Relaxed surfaces of Y6Hf7P14 (R-3)

Miller indices refer to the conventional cell with roughly a = 10.2 Å, c = 19.0 Å. A slab's termination, or an adsorbate's site, needn't be the most stable one. Unless it was free, the lattice is the bulk crystal's, which may come from another functional.

A (21-34) slab (28 Hf, 56 P and 24 Y atoms), relaxed in r2SCAN:
108
Lattice="8.6214 0 0 3.1183 23.8888 0 0 0 23.6094" pbc="T T F"
P 6.055 7.616 7.398
P 2.743 0.803 7.59
P 4.332 4.224 7.618
P 7.708 11.025 7.588
P 9.401 14.442 7.577
P 2.463 17.859 7.577
P 4.192 21.21 7.564
P 9.295 6.021 7.744
P 2.321 9.432 7.723
P 4.016 12.828 7.709
P 5.705 16.249 7.688
P 7.416 19.682 7.71
Y 10.093 20.556 7.741
P 7.561 2.67 7.778
Y 1.626 3.357 7.768
Y 3.376 6.845 7.832
Y 5.023 10.18 7.82
Y 6.69 13.637 7.791
Y 8.391 17.074 7.774
P 9.045 23.109 7.79
Hf 4.936 18.786 7.942
Hf 6.586 22.228 7.943
Hf 5.152 1.706 7.973
Hf 6.796 5.157 7.98
Hf 8.449 8.493 7.962
Hf 10.174 11.929 7.97
Hf 3.246 15.345 7.96
Y 2.461 0.877 10.394
Hf 7.671 2.586 10.433
P 6.848 5.154 10.447
P 8.496 8.494 10.422
Y 7.504 11.082 10.447
P 1.584 11.924 10.436
Y 10.915 17.925 10.448
P 4.961 18.751 10.422
Y 3.935 21.402 10.372
P 6.624 22.165 10.443
Hf 9.156 23.072 10.428
P 8.456 0.097 10.501
P 5.161 1.705 10.471
P 1.523 3.491 10.501
Y 4.184 4.349 10.461
Hf 9.335 6.013 10.477
P 3.225 6.921 10.531
Hf 2.421 9.389 10.488
P 4.877 10.268 10.518
Hf 4.101 12.811 10.488
P 6.585 13.705 10.495
Y 9.244 14.544 10.467
P 3.296 15.324 10.454
Hf 5.774 16.203 10.481
P 8.252 17.128 10.491
Hf 7.464 19.638 10.46
P 9.929 20.542 10.484
P 7.68 2.581 13.125
Hf 1.524 3.484 13.15
P 9.357 5.995 13.118
Hf 3.214 6.919 13.129
Y 8.366 8.578 13.142
P 2.403 9.417 13.115
Hf 4.887 10.311 13.121
P 4.112 12.855 13.092
Hf 6.567 13.733 13.121
P 5.763 16.201 13.078
Hf 8.274 17.11 13.132
Y 4.804 18.774 13.149
P 7.465 19.631 13.109
P 3.827 21.417 13.138
P 9.153 23.026 13.109
Hf 8.453 0.051 13.181
P 2.364 0.958 13.166
Y 5.053 1.72 13.237
P 4.027 4.372 13.188
Y 6.695 5.197 13.161
P 5.692 7.798 13.155
P 7.405 11.198 13.174
Y 10.106 12.041 13.162
P 9.114 14.629 13.187
P 10.761 17.968 13.162
Hf 9.938 20.537 13.177
Y 6.527 22.245 13.215
Hf 5.742 7.778 15.65
Hf 7.436 11.194 15.64
Hf 9.161 14.629 15.647
Hf 10.813 17.965 15.63
Hf 3.836 21.416 15.636
Hf 2.402 0.895 15.666
Hf 4.052 4.336 15.667
P 8.565 0.014 15.819
Y 9.218 6.048 15.835
Y 2.298 9.486 15.819
Y 3.966 12.943 15.789
Y 5.612 16.278 15.777
Y 7.362 19.766 15.842
P 10.049 20.452 15.832
Y 7.517 2.566 15.868
P 1.573 3.44 15.899
P 3.283 6.873 15.921
P 4.972 10.294 15.9
P 6.667 13.691 15.887
P 8.315 17.102 15.865
P 4.796 1.913 16.045
P 6.526 5.264 16.032
P 8.209 8.68 16.033
P 9.902 12.097 16.021
P 4.656 18.898 15.991
P 6.245 22.319 16.019
P 2.934 15.506 16.211

A (11-23) slab (21 Hf, 42 P and 18 Y atoms), relaxed in r2SCAN:
81
Lattice="8.6214 0 0 -2.7516 16.4069 0 0 0 27.0544" pbc="T T F"
P 2.944 1.083 7.507
P 7.56 2.715 8.011
Hf 5.09 2.089 8.112
Y 1.641 3.39 8.169
P 4.334 4.396 8.288
P 6.078 7.62 8.545
Hf 6.851 5.163 8.738
P 0.709 5.989 8.651
Y 3.379 6.846 8.902
P 2.33 9.345 9.167
Hf -0.146 8.396 9.256
P -0.907 10.907 9.287
Y 5.034 10.056 9.375
P 4.025 12.641 9.704
Hf 1.554 11.731 9.818
P 0.797 14.219 9.836
Y -1.926 13.433 9.89
Y 2.532 0.384 10.157
P 5.68 15.993 10.222
Hf 3.255 15.007 10.352
P 5.191 1.222 10.475
Hf 7.685 2.071 10.641
P 1.543 2.975 10.889
Y 4.188 3.874 11.096
P 6.883 4.63 11.144
Hf 0.738 5.478 11.341
P 3.234 6.378 11.553
P -0.115 7.938 11.676
Hf 2.426 8.812 11.9
P 4.881 9.667 12.044
Y -1.118 10.489 12.114
P 1.582 11.319 12.249
Hf 4.102 12.177 12.446
P -2.041 13.066 12.57
Y 0.607 13.905 12.684
P 3.287 14.663 12.814
Hf 5.767 15.555 12.943
P 2.365 0.048 13.081
Y 5.025 0.833 13.234
P 7.697 1.659 13.25
Hf 1.559 2.527 13.527
P 4.042 3.395 13.805
Y 6.715 4.22 13.821
P 0.753 5.005 13.974
Hf 3.221 5.906 14.112
P 5.702 6.797 14.24
Y -0.24 7.555 14.37
P 2.407 8.394 14.485
Hf 4.886 9.284 14.609
P -1.215 10.141 14.805
Y 1.485 10.971 14.94
P 4.107 11.794 15.01
Hf -2.059 12.649 15.155
P 0.482 13.522 15.378
P 5.754 15.082 15.502
Hf -0.371 15.983 15.713
P 4.856 0.423 15.911
Y 7.552 1.18 15.958
P 1.576 2.078 16.166
Hf 4.055 2.982 16.413
P 6.548 3.831 16.579
Hf 5.734 6.453 16.702
P 3.308 5.467 16.833
Y 0.587 4.67 16.897
P -0.43 7.241 17.219
Y 2.293 8.027 17.164
Hf -1.187 9.73 17.236
P 4.963 8.819 17.351
Y 3.954 11.405 17.679
P 1.274 10.553 17.768
Hf 0.513 13.064 17.798
P -1.963 12.115 17.888
Y 5.609 14.614 18.152
Hf 2.137 16.298 18.317
P -0.342 15.471 18.404
P 2.91 13.84 18.509
P 7.406 0.658 18.767
Y 1.478 1.663 18.885
Hf 6.65 2.965 18.942
P 4.18 2.339 19.044
P 0.174 3.97 19.547

A (10-11) slab (14 Hf, 28 P and 12 Y atoms), relaxed in r2SCAN:
54
Lattice="8.6214 0 0 -2.7516 8.1706 0 0 0 30.4645" pbc="T T F"
P 2.921 1.148 7.562
P 4.204 7.615 8.021
Hf 0.779 0.11 8.225
Y 1.477 7.033 8.399
P -1.187 6.051 8.766
P 2.435 4.524 9.168
Hf 4.891 5.386 9.224
Y -0.217 3.722 9.648
P 5.723 3.001 9.796
Hf 3.239 2.131 9.934
P 0.759 1.225 10.449
Y 6.679 0.54 10.651
P 1.303 7.92 10.993
Hf -1.144 7.021 11.344
P 4.949 6.199 11.57
Y 2.299 5.424 11.901
P -0.364 4.673 12.178
Hf 5.728 3.791 12.449
P 3.29 2.919 12.559
Y 0.657 2.246 13.029
P 6.584 1.462 13.278
Hf 4.083 0.63 13.538
P -1.16 7.908 13.77
Y 4.768 7.148 14.153
P 2.126 6.414 14.462
Hf -0.326 5.549 14.675
P 5.765 4.668 14.866
P 0.471 3.239 15.598
Hf 6.562 2.358 15.79
P 4.11 1.493 16.003
Y 1.468 0.759 16.312
P 4.645 8.169 16.695
Hf 2.154 7.277 16.927
P -0.347 6.445 17.186
Y 5.58 5.661 17.435
P 2.946 4.988 17.906
Hf 0.509 4.116 18.015
P 6.601 3.234 18.286
Y 3.938 2.483 18.564
P 1.287 1.708 18.895
Hf 7.38 0.886 19.121
P 2.182 8.157 19.472
Y -0.442 7.367 19.813
P 5.477 6.682 20.016
Hf 2.998 5.776 20.531
P 0.514 4.906 20.668
Y 6.453 4.185 20.816
Hf 1.346 2.522 21.24
P 3.802 3.383 21.296
P 7.423 1.856 21.698
Y 4.76 0.874 22.065
Hf 5.458 7.797 22.239
P 2.033 0.292 22.443
P 3.316 6.759 22.903
